Relaxed surfaces of SiB2Be3 (Pn-3m)

Miller indices refer to the conventional cell with roughly a = 4.7 Å. A slab's termination, or an adsorbate's site, needn't be the most stable one. Unless it was free, the lattice is the bulk crystal's, which may come from another functional.

A (111) slab (16 B, 24 Be and 8 Si atoms), relaxed in r2SCAN:
48
Lattice="6.6111 0 0 3.3055 5.7254 0 0 0 23.1664" pbc="T T F"
Si 0 0 6.825
Be 5.04 2.91 7.073
Be 8.182 2.91 7.073
Be 6.611 5.631 7.073
B 1.642 0.948 7.475
B 4.969 0.948 7.475
B 3.306 3.829 7.475
B 6.611 3.817 7.592
Si 3.306 1.908 8.047
Be 6.611 1.899 8.2
Be 4.95 4.776 8.2
Be 8.272 4.776 8.2
Be 1.659 0.958 9.568
Be 4.952 0.958 9.568
Be 3.306 3.81 9.568
Si 6.611 3.817 9.583
B 3.306 1.908 10.182
B 6.611 1.896 10.244
B 4.947 4.777 10.244
B 8.275 4.777 10.244
Si 0 0 10.93
Be 3.306 0.015 10.891
Be 1.666 2.855 10.891
Be 4.945 2.855 10.891
Si 3.306 1.908 12.237
Be 6.611 1.893 12.275
Be 4.945 4.779 12.275
Be 8.277 4.779 12.275
B 3.306 0.012 12.922
B 1.664 2.856 12.922
B 4.947 2.856 12.922
B 0 0 12.985
Be 1.646 0.951 13.599
Be 4.965 0.951 13.599
Be 3.306 3.824 13.599
Si 6.611 3.817 13.583
Be 3.306 0.01 14.966
Be 1.661 2.858 14.966
Be 4.95 2.858 14.966
Si 0 0 15.119
B 6.611 3.817 15.574
B 1.664 0.96 15.691
B 4.948 0.96 15.691
B 3.306 3.804 15.691
Be 6.611 2.003 16.093
Be 5.04 4.724 16.093
Be 8.182 4.724 16.093
Si 3.306 1.908 16.341

A (221) slab (28 B, 42 Be and 14 Si atoms), relaxed in r2SCAN with the first 32 atoms held:
84
Lattice="6.6111 0 0 3.3055 9.9166 0 0 0 24.6277" pbc="T T F"
B 1.653 1.102 10.366
B 4.958 1.102 10.366
Be 3.306 2.204 10.756
Si 6.611 2.204 10.756
Be 4.958 7.162 10.756
Be 8.264 7.162 10.756
B 3.306 8.264 11.145
B 6.611 8.264 11.145
Si 3.306 4.407 11.535
Be 6.611 4.407 11.535
Be 4.958 9.366 11.535
Be 8.264 9.366 11.535
B 4.958 5.509 11.924
B 8.264 5.509 11.924
Be 1.653 1.653 12.314
Be 4.958 1.653 12.314
Be 3.306 6.611 12.314
Si 6.611 6.611 12.314
B 3.306 2.755 12.703
B 6.611 2.755 12.703
Be 1.653 3.856 13.093
Be 4.958 3.856 13.093
Si 3.306 8.815 13.093
Be 6.611 8.815 13.093
B 1.653 0 13.483
B 4.958 0 13.483
Si 3.306 1.102 13.872
Be 6.611 1.102 13.872
Be 4.958 6.06 13.872
Be 8.264 6.06 13.872
B 3.306 7.162 14.262
B 6.611 7.162 14.262
Si 6.611 1.196 6.809
Be 3.306 1.148 7.161
B 1.656 2.201 7.291
B 4.955 2.201 7.291
Si 3.306 3.376 7.421
Be 6.611 3.255 7.76
Be 5.022 8.361 7.818
Be 8.2 8.361 7.818
B 3.306 9.369 7.965
B 6.611 9.379 8.068
Si 6.611 5.48 8.211
Be 1.636 0.517 8.416
Be 4.975 0.517 8.416
Be 3.306 5.467 8.488
B 4.97 6.594 8.774
B 8.252 6.594 8.774
Si 3.306 7.655 9.067
Be 1.68 2.755 9.205
Be 4.931 2.755 9.205
Be 6.611 7.667 9.17
B 3.306 3.856 9.585
B 6.611 3.854 9.618
Be 4.981 4.978 9.95
Be 8.241 4.978 9.95
Be 3.306 9.888 9.984
Si 6.611 9.911 9.975
Be 4.966 8.255 14.643
Be 8.256 8.255 14.643
Be 3.306 3.298 14.668
Si 6.611 3.317 14.699
B 1.654 4.383 15.105
B 4.957 4.383 15.105
Be 1.646 0.573 15.441
Be 4.965 0.573 15.441
Si 3.306 5.515 15.484
Be 6.611 5.563 15.469
B 3.306 1.648 15.777
B 6.611 1.674 15.863
Be 1.727 2.671 16.056
Be 4.884 2.671 16.056
Be 3.306 7.741 16.222
Si 6.611 7.76 16.351
B 4.948 8.867 16.641
B 8.274 8.867 16.641
Be 3.306 0.041 16.76
Si 6.611 0.016 16.985
Be 5.011 5.143 17.011
Be 8.211 5.143 17.011
B 3.306 6.07 17.346
B 6.611 6.113 17.371
Be 4.9 7.058 17.653
Be 8.322 7.058 17.653
